Relaxed structures from a DFT study of BBB adsorbed on Ru/Si-terminated CsCl-type RuSi(110)

They can include metastable forms and reference structures, such as a clean host or a free molecule. Learned potentials proposed many of the starting structures, and made any amorphous part.

A slab (B3Ru32Si32), relaxed in rev-vdW-DF2 with the first 32 atoms held:
67
Lattice="10.1525 0 0 -3.3842 9.5719 0 0 0 20" pbc="T T F"
Ru 0.846 1.196 6
Si 3.384 1.196 6
Ru 5.922 1.196 6
Si 8.46 1.196 6
Si 0 3.59 6
Ru 2.538 3.59 6
Si 5.076 3.59 6
Ru 7.614 3.59 6
Ru -0.846 5.982 6
Si 1.692 5.982 6
Ru 4.23 5.982 6
Si 6.768 5.982 6
Si -1.692 8.375 6
Ru 0.846 8.375 6
Si 3.384 8.375 6
Ru 5.922 8.375 6
Si 0 0 8.072
Ru 2.538 0 8.072
Si 5.076 0 8.072
Ru 7.614 0 8.072
Ru -0.846 2.393 8.072
Si 1.692 2.393 8.072
Ru 4.23 2.393 8.072
Si 6.768 2.393 8.072
Si -1.692 4.786 8.072
Ru 0.846 4.786 8.072
Si 3.384 4.786 8.072
Ru 5.922 4.786 8.072
Ru -2.538 7.179 8.072
Si 0 7.179 8.072
Ru 2.538 7.179 8.072
Si 5.076 7.179 8.072
Ru 2.526 3.551 10.037
Ru 0.8 1.223 10.133
Ru 5.9 1.164 10.094
Si 5.042 3.568 10.114
Ru 7.566 3.581 10.067
Ru -0.827 5.934 10.107
Si 1.722 5.996 10.14
Ru 4.223 5.953 10.076
Ru 0.83 8.364 10.092
Ru 5.961 8.388 10.095
Si 3.363 1.196 10.167
Si 8.469 1.245 10.185
Si 0.012 3.594 10.2
Si 6.751 5.999 10.219
Si -1.677 8.383 10.152
Si 3.439 8.379 10.206
Ru 2.486 0.005 12.115
Ru 7.624 0.084 12.146
Ru 4.197 2.419 12.094
Ru 1.119 4.795 12.127
Ru 2.538 7.259 12.143
Si 5.025 0.053 12.216
Si 1.643 2.368 12.235
Ru 9.233 2.547 12.196
Ru 5.922 4.721 12.169
Ru -2.418 7.109 12.207
Si 6.648 2.306 12.291
Si 3.557 4.991 12.325
Si 6.722 9.533 12.252
Si -1.127 5.061 12.43
Si 0.099 7.297 12.383
B 7.696 3.765 13.244
Si 4.635 7.559 13.216
B 6.204 6.462 13.541
B 7.351 5.331 13.643

A slab (B3Ru32Si32), relaxed in rev-vdW-DF2 with the first 32 atoms held:
67
Lattice="10.1525 0 0 -3.3842 9.5719 0 0 0 20" pbc="T T F"
Ru 0.846 1.196 6
Si 3.384 1.196 6
Ru 5.922 1.196 6
Si 8.46 1.196 6
Si 0 3.59 6
Ru 2.538 3.59 6
Si 5.076 3.59 6
Ru 7.614 3.59 6
Ru -0.846 5.982 6
Si 1.692 5.982 6
Ru 4.23 5.982 6
Si 6.768 5.982 6
Si -1.692 8.375 6
Ru 0.846 8.375 6
Si 3.384 8.375 6
Ru 5.922 8.375 6
Si 0 0 8.072
Ru 2.538 0 8.072
Si 5.076 0 8.072
Ru 7.614 0 8.072
Ru -0.846 2.393 8.072
Si 1.692 2.393 8.072
Ru 4.23 2.393 8.072
Si 6.768 2.393 8.072
Si -1.692 4.786 8.072
Ru 0.846 4.786 8.072
Si 3.384 4.786 8.072
Ru 5.922 4.786 8.072
Ru -2.538 7.179 8.072
Si 0 7.179 8.072
Ru 2.538 7.179 8.072
Si 5.076 7.179 8.072
Ru -0.846 5.982 10.037
Ru 0.846 1.196 10.093
Si -0.048 3.549 10.14
Ru 2.555 3.57 10.104
Ru 7.593 3.592 10.12
Si 1.635 5.951 10.113
Si 6.826 6.014 10.113
Si -1.645 8.416 10.14
Ru 0.867 8.373 10.12
Ru 5.905 8.395 10.103
Si 3.385 1.204 10.178
Ru 5.922 1.196 10.179
Si 8.46 1.189 10.178
Si 5.098 3.612 10.209
Ru 4.231 5.983 10.157
Si 3.362 8.353 10.209
Ru 2.579 0.08 12.133
Ru 9.266 2.314 12.133
Ru 0.687 4.71 12.069
Ru -2.38 7.255 12.069
Si 3.009 4.721 12.197
Ru 6.038 4.856 12.193
Ru 2.423 7.109 12.193
Si 5.451 7.243 12.197
Si 5.035 0.088 12.294
Si 6.811 2.304 12.294
Si 1.668 2.395 12.32
Ru 4.304 2.601 12.267
Si 8.43 4.763 12.349
Si 0.03 7.202 12.348
Ru 4.156 9.364 12.266
Si -3.36 9.57 12.32
B 4.539 4.32 13.496
B 4.229 5.982 13.464
B 3.922 7.645 13.495

A slab (B3Ru32Si32), relaxed in rev-vdW-DF2 with the first 32 atoms held:
67
Lattice="10.1525 0 0 -3.3842 9.5719 0 0 0 20" pbc="T T F"
Ru 0.846 1.196 6
Si 3.384 1.196 6
Ru 5.922 1.196 6
Si 8.46 1.196 6
Si 0 3.59 6
Ru 2.538 3.59 6
Si 5.076 3.59 6
Ru 7.614 3.59 6
Ru -0.846 5.982 6
Si 1.692 5.982 6
Ru 4.23 5.982 6
Si 6.768 5.982 6
Si -1.692 8.375 6
Ru 0.846 8.375 6
Si 3.384 8.375 6
Ru 5.922 8.375 6
Si 0 0 8.072
Ru 2.538 0 8.072
Si 5.076 0 8.072
Ru 7.614 0 8.072
Ru -0.846 2.393 8.072
Si 1.692 2.393 8.072
Ru 4.23 2.393 8.072
Si 6.768 2.393 8.072
Si -1.692 4.786 8.072
Ru 0.846 4.786 8.072
Si 3.384 4.786 8.072
Ru 5.922 4.786 8.072
Ru -2.538 7.179 8.072
Si 0 7.179 8.072
Ru 2.538 7.179 8.072
Si 5.076 7.179 8.072
Ru 0.841 1.2 10.078
Si 3.357 1.17 10.142
Ru 5.876 1.211 10.095
Ru 2.561 3.588 10.129
Ru 7.632 3.577 10.066
Ru -0.875 6.021 10.095
Si -1.676 8.41 10.142
Ru 0.84 8.38 10.086
Ru 5.932 8.354 10.129
Si 8.465 1.203 10.161
Si -0.004 3.583 10.161
Si 5.085 3.557 10.17
Ru 4.283 5.945 10.203
Si 1.678 6.003 10.174
Si 6.802 5.985 10.17
Si 3.36 8.382 10.174
Ru 2.519 0.014 12.108
Ru 7.585 0.053 12.092
Ru -0.806 2.365 12.123
Ru 0.787 4.796 12.092
Ru 2.457 7.236 12.137
Ru 4.249 2.45 12.21
Ru 6.092 4.666 12.175
Ru 7.567 7.142 12.21
Si 5.066 0.07 12.299
Si 1.702 2.422 12.287
Si 6.831 2.36 12.268
Si -1.64 4.738 12.268
Si 3.189 4.855 12.28
Si -0.07 7.166 12.299
Si 4.947 7.34 12.281
Si 6.744 9.553 12.287
B 4.54 3.934 13.615
B 6.265 6.374 13.616
B 5.236 5.271 14.137
